Relaxed crystal structures

In2WO5(O2) (P4/nmm), relaxed in r2SCAN+rVV10:
{"group": "P4/nmm", "origin": 2, "cell": {"a": 5.135, "c": 8.415}, "sites": [["In", "2a", 0.75, 0.25, 0], ["In", "2c", 0.25, 0.25, 0.2938], ["W", "2c", 0.25, 0.25, 0.7336], ["O", "2c", 0.25, 0.25, 0.5306], ["O", "4f", 0.75, 0.25, 0.4178], ["O", "8j", 0.0094, 0.0094, 0.84]]}

In2WO6 (Pbcn), no spin, relaxed in r2SCAN+rVV10:
{"group": "Pbcn", "cell": {"a": 4.779, "b": 17.383, "c": 5.207}, "sites": [["In", "4c", 0, 0.0581, 0.25], ["W", "4c", 0.5, 0.1117, 0.75], ["In", "4c", 0.5, 0.2279, 0.25], ["O", "8d", 0.2488, 0.0406, 0.8928], ["O", "8d", 0.2806, 0.1278, 0.4495], ["O", "8d", 0.2811, 0.1952, 0.9164]]}

In2WO5(O2) (Pna21), relaxed in r2SCAN+rVV10:
{"group": "Pna2_1", "cell": {"a": 5.167, "b": 16.781, "c": 5.163}, "sites": [["In", "4a", 0.2198, 0.3208, -0.0116], ["W", "4a", 0.7036, 0.3642, 0.5238], ["In", "4a", 0.2176, 0.4899, 0.5], ["O", "4a", 0.9638, 0.2827, 0.4533], ["O", "4a", 0.8466, 0.2907, 0.201], ["O", "4a", 0.5872, 0.2997, 0.8064], ["O", "4a", 0.4095, 0.3766, 0.3188], ["O", "4a", 0.0085, 0.4015, 0.7717], ["O", "4a", 0.8969, 0.4379, 0.3113], ["O", "4a", 0.5557, 0.4525, 0.7132]]}

In2WO5(O2) (P-1), relaxed in r2SCAN+rVV10:
{"group": "P-1", "cell": {"a": 4.927, "b": 5.107, "c": 20.123, "alpha": 83.83, "beta": 88.59, "gamma": 87.52}, "sites": [["In", "2i", 0.0012, 0.2722, 0.4493], ["In", "2i", 0.0157, 0.8381, 0.2685], ["In", "2i", 0.4218, 0.1644, 0.8583], ["In", "2i", 0.4748, 0.6604, 0.7027], ["W", "2i", 0.0565, 0.3636, 0.1575], ["W", "2i", 0.4932, 0.2078, 0.5946], ["O", "2i", 0.1615, 0.4363, 0.9029], ["O", "2i", 0.1938, 0.9015, 0.8187], ["O", "2i", 0.2175, 0.1955, 0.2425], ["O", "2i", 0.2297, 0.4332, 0.7717], ["O", "2i", 0.2354, 0.896, 0.9802], ["O", "2i", 0.2387, 0.6627, 0.1795], ["O", "2i", 0.2463, 0.0947, 0.535], ["O", "2i", 0.2574, 0.6211, 0.4654], ["O", "2i", 0.2654, 0.5046, 0.6137], ["O", "2i", 0.2754, 0.0121, 0.6683], ["O", "2i", 0.2927, 0.1035, 0.3897], ["O", "2i", 0.2942, 0.1925, 0.1076], ["O", "2i", 0.3025, 0.6566, 0.3323], ["O", "2i", 0.3614, 0.7412, 0.0182]]}

In2WO5(O2) (I4/m), relaxed in r2SCAN+rVV10:
{"group": "I4/m", "cell": {"a": 10.748, "c": 9.578}, "sites": [["W", "8h", 0.3481, 0.1742, 0], ["In", "16i", 0.3485, 0.1553, 0.3331], ["O", "8h", 0.1742, 0.2085, 0], ["O", "16i", 0.1514, 0.218, 0.3421], ["O", "8h", 0.5271, 0.1815, 0], ["O", "16i", 0.543, 0.1542, 0.3576], ["O", "4e", 0, 0, 0.1583], ["O", "4e", 0, 0, 0.2845]]}

In2WO5(O2) (P-1), relaxed in r2SCAN+rVV10:
{"group": "P-1", "cell": {"a": 4.856, "b": 5.158, "c": 39.821, "alpha": 91.24, "beta": 88.97, "gamma": 89.01}, "sites": [["In", "2i", 0.4961, 0.7544, 0.0261], ["W", "2i", 0.9927, 0.2581, 0.048], ["In", "2i", 0.9852, 0.7668, 0.0994], ["In", "2i", 0.4822, 0.27, 0.1172], ["W", "2i", 0.4749, 0.779, 0.1692], ["In", "2i", 0.971, 0.2828, 0.1918], ["In", "2i", 0.9659, 0.7905, 0.2429], ["W", "2i", 0.4615, 0.2927, 0.2653], ["In", "2i", 0.4423, 0.7999, 0.3183], ["In", "2i", 0.9528, 0.3153, 0.334], ["W", "2i", 0.9139, 0.8488, 0.3897], ["In", "2i", 0.3843, 0.3919, 0.3984], ["O", "2i", 0.7454, 0.3959, 0.0173], ["O", "2i", 0.2495, 0.1099, 0.0173], ["O", "2i", 0.7756, 0.9597, 0.0554], ["O", "2i", 0.2079, 0.559, 0.0554], ["O", "2i", 0.7692, 0.4336, 0.0846], ["O", "2i", 0.2054, 0.095, 0.0846], ["O", "2i", 0.6955, 0.9377, 0.1324], ["O", "2i", 0.2639, 0.6069, 0.1325], ["O", "2i", 0.6946, 0.4744, 0.1614], ["O", "2i", 0.2566, 0.0801, 0.1614], ["O", "2i", 0.7203, 0.9261, 0.1997], ["O", "2i", 0.2203, 0.6415, 0.1998], ["O", "2i", 0.2128, 0.1483, 0.2348], ["O", "2i", 0.7125, 0.4341, 0.2348], ["O", "2i", 0.2342, 0.5957, 0.2741], ["O", "2i", 0.6753, -0.0072, 0.2726], ["O", "2i", 0.2398, 0.1316, 0.302], ["O", "2i", 0.6684, 0.4674, 0.3019], ["O", "2i", 0.2005, 0.6105, 0.3541], ["O", "2i", 0.752, 0.9679, 0.3469], ["O", "2i", 0.1703, 0.102, 0.3773], ["O", "2i", 0.7339, 0.533, 0.3792], ["O", "2i", 0.1346, 0.687, 0.4204], ["O", "2i", 0.6794, 0.04, 0.4149], ["O", "2i", 0.1953, 0.1932, 0.4567], ["O", "2i", 0.2987, 0.0517, 0.4767], ["O", "2i", 0.6097, 0.5468, 0.4619], ["O", "2i", 0.7428, 0.4136, 0.4803]]}

In2WO5(O2) (Pna21), relaxed in r2SCAN+rVV10:
{"group": "Pna2_1", "cell": {"a": 5.081, "b": 18.728, "c": 4.962}, "sites": [["W", "4a", 0.3772, 0.3104, 0], ["In", "4a", 0.8472, 0.3405, 0.497], ["In", "4a", 0.2194, 0.4769, 0.6492], ["O", "4a", 1.038, 0.2796, 0.2001], ["O", "4a", 0.6542, 0.269, 0.7791], ["O", "4a", 0.4555, 0.3562, 0.3058], ["O", "4a", 0.1615, 0.3679, 0.7953], ["O", "4a", 0.5709, 0.4608, 0.8604], ["O", "4a", 0.6455, 0.3874, -0.1453], ["O", "4a", 0.9487, 0.4437, 0.3713]]}

In2WO5(O2) (Pna21), no spin, relaxed in r2SCAN+rVV10:
{"group": "Pna2_1", "cell": {"a": 4.965, "b": 19.624, "c": 4.993}, "sites": [["W", "4a", 0.289, 0.3027, 0], ["In", "4a", 0.7881, 0.3543, 0.5082], ["In", "4a", 0.3397, 0.4729, 0.3731], ["O", "4a", 0.9801, 0.2801, 0.2148], ["O", "4a", 0.606, 0.2815, 0.796], ["O", "4a", 0.4404, 0.3609, 0.2328], ["O", "4a", 0.1375, 0.3541, 0.7558], ["O", "4a", 0.5897, 0.4343, 0.689], ["O", "4a", 0.9769, 0.427, 0.2394], ["O", "4a", 0.7973, 0.486, 0.2412]]}

In2WO5(O2) (P21/c), relaxed in r2SCAN+rVV10:
{"group": "P2_1/c", "cell": {"a": 4.912, "b": 5.647, "c": 17.201, "beta": 101.13}, "sites": [["In", "4e", 0.0362, 0.1867, 0.0819], ["In", "4e", 0.196, 0.7192, 0.7341], ["W", "4e", 0.4129, 0.1818, 0.423], ["O", "4e", 0.0538, 0.5662, 0.3148], ["O", "4e", 0.1294, 0.0726, 0.3488], ["O", "4e", 0.2165, 0.1202, 0.977], ["O", "4e", 0.2883, 0.6077, 0.9871], ["O", "4e", 0.3831, 0.6236, 0.6247], ["O", "4e", 0.3855, 0.0967, 0.6252], ["O", "4e", 0.4117, 0.0646, 0.71]]}
